Relaxed structures: amorphous Si24Ag15Sb10Se51

A learned potential made each cell by melting and quenching, and DFT then relaxed it at 0 K.

A cell of the glass, with its volume free (Ag14Sb10Se49Si23), relaxed in r2SCAN+rVV10:
96
Lattice="13.5441 0 0 0 13.5441 0 0 0 13.5441" pbc="T T T"
Ag 2.92 13.046 0.023
Se 7.318 6.13 0.136
Sb 5.069 1.966 0.203
Se 11.291 6.25 0.23
Se 12.498 13.311 0.191
Si 9.222 7.324 0.269
Se 2.928 8.721 0.285
Ag 4.209 6.463 0.424
Sb 6.894 11.175 0.453
Si 10.851 11.86 1.022
Se 10.242 2.753 1.344
Se 8.798 12.889 1.386
Ag 6.756 3.955 1.734
Se 3.811 4.276 1.695
Se 4.654 11.846 1.831
Se 2.073 0.942 2.04
Se 9.213 8.761 2.038
Si 13.427 0.652 2.111
Si 3.881 9.678 2.215
Si 12.027 2.407 2.739
Se 11.585 11.095 3.128
Se 12.96 4.386 3.167
Ag 5.12 6.025 3.199
Se 5.554 8.628 3.179
Se 1.793 10.144 3.186
Se 7.116 1.778 3.276
Se 9.34 5.27 3.4
Se 12.268 7.612 3.445
Si 9.997 7.408 3.679
Sb 1.947 3.804 3.873
Si 12.419 13.134 3.908
Se 2.4 6.411 4.04
Ag 3.608 13.122 3.978
Ag 9.256 11.168 4.246
Se 10.87 1.188 4.355
Si 5.947 2.379 5.029
Se 6.807 11.573 4.954
Se 6.115 4.668 5.413
Se 8.909 8.4 5.412
Si 2.051 9.841 5.448
Se 3.884 1.677 5.485
Si 12.706 7.9 5.641
Sb 8.692 4.386 5.756
Se 0.276 13.106 5.792
Se 11.888 10 6.122
Sb 1.676 7.408 6.336
Se 3.594 11.295 6.326
Se 0.397 3.62 6.365
Se 5.509 8.018 6.622
Si 5.634 10.313 6.611
Si 0.332 10.932 6.6
Si 9.353 6.7 6.876
Si 7.499 12.704 6.853
Se 11.653 6.347 6.997
Se 9.738 12.783 7.117
Se 6.917 1.384 7.173
Se 3.635 4.741 7.515
Ag 12.866 1.25 7.606
Se 10.693 2.639 7.728
Si 1.767 3.605 8.124
Si 9.123 1.167 8.397
Se 6.504 11.374 8.443
Sb 2.365 1.106 8.511
Se 0.621 10.945 8.838
Si 5.311 7.482 8.884
Se 10.168 9.616 8.943
Si 9.075 7.611 9.027
Se 7.12 4.217 9.125
Si 5.095 5.17 9.242
Ag 11.609 4.272 9.502
Ag 12.202 12.385 9.577
Sb 12.293 8.4 9.729
Se 3.494 8.565 9.758
Se 0.674 4.676 9.907
Se 4.41 1.762 9.974
Se 7.111 8.213 10.075
Ag 7.969 0.526 10.446
Se 0.456 0.998 10.381
Se 10.454 6.495 10.471
Sb 3.483 12.05 11.087
Se 10.188 12.263 11.138
Se 4.063 5.221 11.341
Ag 7.759 5.296 11.325
Si 1.119 2.981 11.425
Se 9.985 3.179 11.52
Si 3.592 2.955 11.754
Sb 4.585 9.583 11.928
Sb 6.006 13.16 12.06
Se 12.826 9.624 12.153
Ag 0.824 11.915 12.196
Se 9.024 9.153 12.345
Ag 7.468 2.764 12.625
Si 10.792 10.59 12.573
Ag 9.749 0.836 12.747
Si 11.227 3.978 13.237
Se 0.019 3.543 13.358

A cell of the glass, with its volume free (Ag16Sb10Se53Si25), relaxed in r2SCAN+rVV10:
104
Lattice="13.8881 0 0 0 13.8881 0 0 0 13.8881" pbc="T T T"
Se 0.145 2.119 0.036
Se 8.071 2.557 0.095
Se 1.524 5.546 0.197
Si 6.664 4.28 0.522
Si 1.96 3.35 0.604
Si 11.849 7.942 0.606
Se 6.814 9.657 0.648
Se 7.688 6.202 1.142
Si 4.537 9.244 1.135
Sb 1.447 0.409 1.564
Sb 10.885 13.237 1.66
Se 11.021 1.966 1.78
Se 4.315 7.104 1.945
Se 5.317 3.57 2.229
Ag 0.916 8.242 2.294
Se 1.468 10.867 2.405
Se 4.662 12.81 2.513
Se 2.289 2.662 2.761
Se 12.157 7.654 2.834
Si 3.775 10.719 2.763
Ag 8.019 9.17 2.859
Se 7.648 0.795 3.058
Sb 13.247 0.081 3.511
Si 9.632 1.883 3.586
Si 6.811 2.806 3.771
Se 8.759 4.047 3.821
Ag 11.06 9.772 3.761
Si 3.796 7.369 4.149
Se 1.625 6.805 4.346
Se 9.002 11.167 4.41
Si 0.658 11.911 4.358
Se 12.871 3.838 4.595
Ag 10.286 6.94 4.586
Se 4.14 9.628 4.787
Se 7.858 7.661 5.116
Se 5.159 5.877 5.31
Se 10.493 0.938 5.38
Sb 0.788 2.141 5.399
Se 13.102 10.592 5.54
Se 2.489 12.711 5.479
Ag 1.523 9.062 5.809
Se 5.63 0.214 5.952
Si 5.868 2.522 5.985
Si 8.482 9.658 6.01
Ag 8.245 13.575 6.005
Sb 12.188 5.731 6.199
Si 4.292 4.246 6.754
Ag 8.714 5.657 6.773
Ag 0.884 6.505 6.949
Ag 12.176 12.561 7.004
Se 2.069 4.122 7.146
Se 6.809 10.78 7.132
Se 7.756 3.029 7.252
Se 10.322 9.402 7.396
Se 13.473 1.034 7.513
Si 2.426 12.064 7.714
Se 3.973 8.297 7.838
Ag 13.554 8.966 7.883
Se 10.823 4.648 8.093
Si 2.172 9.749 8.279
Se 9.998 13.367 8.322
Sb 4.78 13.17 8.353
Ag 10.992 2.003 8.621
Si 1.292 0.009 8.732
Se 3.224 1.306 8.669
Si 5.867 9.327 8.658
Se 5.056 4.845 8.886
Ag 12.915 6.369 9.013
Se 7.385 7.641 9.064
Si 6.736 3.372 9.307
Si 9.232 8.992 9.364
Se 12.525 10.947 9.735
Si 10.59 12.11 10.102
Sb 6.731 1.01 10.542
Se 2.539 6.696 10.535
Se 10.615 7.576 10.496
Sb 0.578 8.474 10.49
Se 5.384 10.435 10.541
Se 8.34 4.457 10.584
Ag 2.752 10.282 10.67
Se 8.748 10.783 10.665
Se 0.386 13.701 10.734
Ag 13.713 2.272 10.994
Se 2.536 3.276 11.105
Se 13.198 4.828 11.085
Se 10.764 1.853 11.479
Si 8.52 2.475 11.749
Si 1.406 5.151 11.801
Ag 4.498 8.041 11.771
Si 10.677 13.458 12.083
Ag 12.82 10.523 12.295
Se 3.362 13.261 12.26
Si 4.969 1.02 12.523
Si 9.738 7.793 12.591
Se 5.174 4.771 12.767
Sb 7.093 7.584 12.93
Si 3.771 2.961 13.011
Se 3.099 9.655 13.379
Se 8.937 13.126 13.44
Se 12.496 12.969 13.475
Se 10.861 6.091 13.606
Se 13.871 8.526 13.67
Se 10.384 9.612 13.838
Sb 5.392 12.679 13.793

A cell of the glass, with its volume free (Ag14Sb10Se49Si23), relaxed in r2SCAN+rVV10:
96
Lattice="13.4626 0 0 0 13.4626 0 0 0 13.4626" pbc="T T T"
Si 11.993 0.95 0.117
Se 10.019 13.293 0.086
Se 2.79 2.214 0.417
Si 4.577 0.738 0.479
Se 4.462 5.618 0.648
Se 10.274 6.407 0.733
Se 0.468 8.439 0.855
Se 8.469 3.05 1.166
Se 6.914 8.024 1.19
Se 0.338 4.896 1.345
Sb 1.699 12.446 1.334
Si 9.211 8.396 1.518
Si 6.141 10.187 1.626
Si 3.751 3.779 1.791
Ag 2.894 8.335 1.862
Si 9.461 4.872 2.149
Si 0.333 10.296 2.062
Se 8.05 11.25 2.065
Se 11.702 11.295 2.168
Se 12.391 1.259 2.371
Se 4.925 0.196 2.698
Ag 9.71 1.177 2.817
Si 12.906 3.463 2.816
Si 1.996 4.746 2.983
Se 4.371 10.175 3.016
Ag 5.193 6.867 3.087
Sb 5.514 2.618 3.38
Se 7.874 5.588 3.547
Se 11.032 4.392 3.858
Se 2.478 6.678 4.027
Sb 9.371 8.054 4.179
Sb 12.054 6.963 4.28
Se 0.594 9.923 4.374
Si 12.173 11.221 4.384
Ag 8.345 12.311 4.415
Se 0.991 3.301 4.476
Se 8.401 1.443 5.067
Se 10.281 10.411 5.325
Se 2.596 13.123 5.345
Se 12.404 13.296 5.31
Si 4.196 3.027 5.637
Ag 4.195 5.697 5.643
Sb 6.198 10.131 5.606
Se 6.213 7.54 5.701
Ag 8.197 4.219 5.772
Si 0.692 12.827 6.693
Se 11.389 2.817 6.806
Si 3.039 1.285 6.885
Se 5.682 4.093 6.912
Ag 11.548 6.757 6.905
Sb 3.601 10.401 6.934
Si 9.534 1.528 7.039
Se 6.116 13.387 7.411
Se 2.773 7.949 7.473
Ag 11.45 9.772 7.528
Se 9.163 5.804 7.739
Se 1.92 4.679 7.784
Se 7.846 10.032 7.767
Se 0.453 10.912 7.784
Se 9.982 12.885 7.83
Se 0.994 1.276 7.952
Ag 6.901 7.144 8.28
Si 7.848 12.2 8.435
Se 8.175 2.401 8.719
Si 4.334 0.661 8.786
Se 12.885 7.024 9.153
Si 9.503 4.225 9.304
Sb 11.829 2.96 9.399
Si 0.237 4.851 9.351
Sb 4.934 10.408 9.506
Si 3.482 8.224 9.63
Si 3.224 4.46 9.68
Se 4.792 6.251 9.977
Se 4.522 2.602 10.148
Se 11.119 10.184 10.069
Sb 2.956 12.334 10.321
Ag 0.246 9.98 10.474
Se 7.954 8.142 10.693
Se 7.486 12.666 10.676
Sb 9.674 0.624 11.009
Se 11.56 6.609 11.134
Se 1.519 4.519 11.226
Si 10.148 8.474 11.178
Se 1.989 8.29 11.32
Se 8.555 4.703 11.397
Ag 7.928 10.497 12.013
Ag 6.399 6.725 12.314
Si 9.365 2.823 12.462
Se 11.705 3.077 12.675
Se 0.192 13.134 12.688
Se 6.363 1.41 12.83
Ag 6.006 3.975 12.798
Se 5.309 10.481 12.929
Si 3.769 12.251 12.852
Ag 2.165 10.237 13.063
Se 10.179 9.616 13.231

A cell of the glass, with its volume free (Ag16Sb10Se53Si25), relaxed in r2SCAN+rVV10:
104
Lattice="13.9513 0 0 0 13.9513 0 0 0 13.9513" pbc="T T T"
Si 1.22 11.917 0.039
Se 9.725 13.627 0.002
Se 11.147 3.945 0.067
Ag 0.517 1.998 0.562
Se 2.068 9.927 0.626
Se 6.029 13.191 0.59
Sb 7.737 1.194 0.739
Se 11.777 8.822 0.77
Se 8.113 8.961 0.913
Ag 4.881 9.74 0.949
Se 13.142 12.141 0.97
Se 2.308 13.807 1.013
Si 7.766 6.758 1.355
Sb 11.968 5.982 1.58
Ag 11.871 2.078 1.83
Se 5.553 6.393 2.077
Ag 0.054 8.802 2.13
Si 10.051 9.229 2.192
Si 9.548 5.923 2.625
Si 0.613 2.966 2.753
Se 2.381 4.502 3.028
Se 9.878 11.352 2.953
Se 5.092 2.005 3.195
Ag 6.546 4.125 3.174
Se 5.736 10.38 3.311
Ag 13.844 11.424 3.426
Se 9.103 3.965 3.525
Sb 3.581 8.758 3.572
Sb 12.433 0.227 3.746
Sb 4.202 12.498 3.699
Se 12.895 4.289 3.868
Se 10.251 7.756 3.961
Se 8.18 0.176 4.186
Se 0.858 1.178 4.27
Se 0.673 7.661 4.378
Si 0.909 5.431 4.478
Se 2.389 10.878 4.684
Sb 5.018 6.348 4.753
Si 6.184 1.199 4.941
Se 12.565 10.297 5.443
Sb 9.972 10.389 5.451
Se 7.371 6.971 5.643
Se 11.4 1.518 5.932
Se 4.917 13.582 6.014
Si 9.397 0.327 6.112
Ag 12.526 7.725 6.324
Se 6.737 2.896 6.434
Se 1.452 4.869 6.611
Ag 0.936 2.375 6.667
Se 6.523 10.606 6.691
Sb 0.363 12.522 6.822
Se 10.837 5.691 6.905
Si 7.1 8.555 7.281
Se 9.891 12.403 7.272
Se 1.907 8.79 7.502
Si 8.085 1.506 7.619
Ag 13.204 5.276 7.848
Se 4.489 6.03 8.055
Sb 12.383 0.036 8.273
Se 9.18 8.804 8.271
Se 1.032 0.595 8.524
Si 0.611 10.494 8.473
Si 9.974 6.694 8.727
Se 12.498 9.613 8.828
Si 5.554 7.88 8.895
Ag 7.589 11.312 8.935
Se 6.87 0.081 9.015
Si 3.617 9.163 8.989
Se 9.617 2.264 9.157
Se 3.8 11.472 9.188
Se 5.252 3.032 9.625
Se 8.212 5.472 9.7
Ag 0.888 6.619 9.945
Se 1.843 4.213 9.958
Si 3.939 4.896 9.951
Si 1.868 10.906 10.423
Si 8.5 0.748 10.473
Se 11.97 4.63 10.555
Si 11.411 6.885 10.554
Si 13.24 8.33 10.665
Ag 5.712 11.796 11.122
Si 5.991 7.631 11.215
Se 11.699 12.64 11.233
Sb 2.52 8.566 11.355
Se 4.17 0.087 11.534
Se 8.212 11.154 11.479
Si 5.262 2.092 11.65
Si 8.08 6.658 11.675
Si 9.522 12.941 11.697
Se 1.113 12.581 11.774
Se 4.554 5.916 11.893
Se 13.743 2.036 12.046
Se 7.554 2.171 12.13
Se 9.993 7.783 12.115
Ag 12.53 10.259 12.172
Se 5.052 9.43 12.332
Ag 2.159 3.448 12.506
Si 12.953 4.128 12.58
Ag 0.162 8.166 13.09
Ag 12.35 0.306 13.48
Se 7.708 5.295 13.512
Se 0.553 5.513 13.47
Se 4.413 2.77 13.709
Si 4.19 0.403 13.818

A cell of the glass, with its volume free (Ag14Sb10Se49Si23), relaxed in r2SCAN+rVV10:
96
Lattice="13.5681 0 0 0 13.5681 0 0 0 13.5681" pbc="T T T"
Se 10.023 6.386 0.002
Se 1.323 10.625 0.078
Sb 10.916 10.049 0.43
Si 5.114 3.338 0.473
Se 1.524 3.986 0.532
Se 2.57 0.525 0.574
Ag 0.288 6.794 0.827
Si 3.344 10.006 0.929
Si 10.348 4.335 1.035
Se 2.928 7.709 1.007
Si 0.952 1.963 1.347
Se 12.408 1.025 1.353
Se 5.72 5.396 1.471
Se 6.1 13.547 1.53
Si 10.143 7.925 1.705
Si 4.341 1.438 1.784
Ag 13.258 9.498 1.794
Ag 0.762 12.192 2.04
Se 8.74 3.353 2.15
Si 7.516 10.221 2.225
Si 9.612 11.22 2.415
Se 12.147 4.751 2.497
Si 4.06 6.549 2.609
Se 8.01 8.003 2.736
Se 9.408 13.364 2.815
Se 3.657 10.863 3.035
Si 5.794 11.719 2.96
Si 11.587 6.891 3.29
Se 0.131 7.642 3.592
Se 2.799 5.085 3.802
Ag 8.447 5.353 3.794
Se 3.693 1.559 3.974
Sb 1.087 1.908 3.951
Se 11.101 10.182 3.981
Ag 11.59 13.311 4.149
Se 5.016 7.644 4.399
Se 0.536 13.004 4.422
Ag 12.161 3.439 4.826
Se 6.338 4.07 4.884
Se 6.201 12.382 5.095
Si 4.572 5.536 5.223
Se 10.32 6.634 5.241
Se 9.79 2.426 5.718
Si 10.396 8.912 5.737
Ag 0.463 7.049 6.265
Sb 4.006 11.596 6.32
Se 8.434 9.706 6.492
Se 10.473 12.629 6.698
Se 2.361 3.361 6.805
Sb 4.267 0.701 7.086
Sb 7.321 2.943 7.098
Se 12.483 5.039 7.086
Se 12.244 9.04 7.143
Si 10.772 1.23 7.374
Si 3.666 5.191 7.356
Se 13.104 1.396 7.454
Sb 12.767 11.697 7.531
Si 0.318 3.537 7.932
Se 8.732 4.845 8.109
Se 2.476 6.95 8.192
Se 6.259 7.684 8.448
Se 5.76 12.064 8.441
Si 8.2 9.001 8.703
Se 5.204 4.189 8.752
Ag 12.348 6.899 9.071
Se 2.949 0.72 9.333
Si 6.97 5.675 9.293
Se 2.182 10.797 9.293
Se 9.781 1.392 9.423
Se 9.645 7.637 9.771
Si 3.824 12.237 9.836
Se 12.02 11.68 10.045
Se 0.791 3.791 10.11
Si 1.676 5.957 10.243
Si 9.92 12.754 10.249
Sb 7.821 11.093 10.27
Ag 11.673 9.171 10.645
Se 5.774 1.874 10.961
Ag 2.332 8.914 11.207
Se 4.939 8.851 11.273
Se 0.027 0.988 11.432
Ag 0.997 12.109 11.374
Se 3.563 5.549 11.482
Se 7.491 5.507 11.51
Sb 0.072 7.476 11.541
Ag 9.211 9.21 11.994
Se 4.524 12.455 11.998
Sb 3.434 2.962 12.053
Se 10.992 3.406 12.524
Ag 13.155 4.886 12.493
Se 9.992 13.299 12.519
Sb 7.333 2.972 12.611
Si 11.824 1.195 12.702
Ag 5.754 6.962 12.871
Si 4.985 10.379 12.868
Se 7.231 10.367 13.521

A cell of the glass, with its volume free (Ag16Sb10Se53Si25), relaxed in r2SCAN+rVV10:
104
Lattice="13.9311 0 0 0 13.9311 0 0 0 13.9311" pbc="T T T"
Se 10.515 13.375 0.033
Ag 4.347 5.496 0.123
Si 3.894 2.2 0.236
Se 10.186 3.407 0.197
Se 3.256 13.9 0.156
Se 7.629 1.247 0.649
Si 12.753 7.561 0.598
Ag 7.239 12.501 0.613
Se 13.345 2.037 0.671
Si 12.267 4.017 0.944
Se 10.469 7.132 1.027
Se 2.365 10.304 1.267
Si 4.309 9.093 1.358
Ag 9.765 9.455 1.915
Se 3.718 6.97 2.173
Si 10.768 12.576 2.219
Se 12.381 10.943 2.25
Si 3.504 2.496 2.537
Se 8.688 11.669 2.651
Se 7.466 6.703 2.825
Se 13.553 7.751 2.765
Si 11.583 6.657 3.012
Se 1.533 3.499 3.085
Se 5.144 13.05 3.135
Ag 6.749 1.261 3.157
Se 11.971 4.431 3.182
Se 5.392 9.822 3.224
Se 1.135 13.689 3.275
Si 3.385 0.348 3.45
Si 5.473 7.539 3.626
Se 11.502 0.267 3.705
Se 5.236 3.508 3.741
Ag 0.112 11.423 4.377
Si 1.05 1.747 4.515
Se 10.557 7.611 4.793
Si 8.395 6.867 4.919
Se 1.461 9.376 5.242
Sb 8.462 1.146 5.293
Se 10.693 11.117 5.56
Se 3.025 1.126 5.733
Sb 10.115 3.588 5.675
Ag 8.021 11.337 5.725
Si 10.447 13.436 5.69
Se 13.272 2.159 5.79
Si 4.223 3.16 5.826
Se 7.909 4.954 6.065
Se 7.552 8.622 6.139
Sb 5.186 7.499 6.224
Se 2.761 4.761 6.358
Se 13.44 6.123 6.385
Sb 5.697 12.475 6.505
Ag 3.638 9.719 6.636
Ag 12.756 11.672 7.049
Sb 13.836 8.66 7.121
Se 5.618 2.927 7.592
Sb 7.112 0.712 7.749
Se 1.126 12.504 7.656
Se 11.125 0.1 7.786
Se 11.129 3.626 8.142
Ag 4.889 5.57 8.099
Si 12.018 5.762 8.12
Ag 10.015 10.861 8.072
Ag 13.786 2.507 8.268
Se 10.216 7.216 8.341
Ag 7.304 11.341 8.631
Ag 2.448 3.948 8.785
Se 1.854 8.15 8.822
Sb 4.424 11.223 8.752
Si 0.588 0.303 9.115
Ag 9.249 0.839 9.635
Ag 0.579 10.923 9.625
Se 8.3 4.115 9.985
Se 5.969 9.365 9.964
Si 13.143 5.705 10.176
Si 9.588 6.039 10.209
Se 2.583 0.548 10.342
Se 0.394 3.818 10.441
Sb 9.407 11.943 10.466
Si 0.439 7.681 10.586
Se 4.85 5.722 10.71
Se 12.748 9.274 10.678
Sb 12.581 13.194 10.659
Si 3.895 3.465 10.769
Ag 7.082 13.455 10.757
Se 11.398 1.605 11.241
Se 5.801 2.021 11.225
Si 6.96 5.27 11.427
Se 11.345 5.664 11.589
Se 8.153 7.194 11.554
Se 2.506 11.073 11.586
Si 6.492 10.236 12.06
Si 2.072 13.291 12.192
Se 1.881 7.689 12.416
Se 8.773 10.306 12.43
Se 5.616 12.226 12.525
Se 2.732 3.703 12.917
Se 13.875 13.225 12.936
Si 1.398 9.818 13.169
Sb 12.7 10.024 13.426
Si 6.111 2.403 13.488
Se 5.618 8.539 13.493
Si 11.36 1.533 13.556
Se 6.826 4.632 13.647
Se 13.663 5.53 13.834
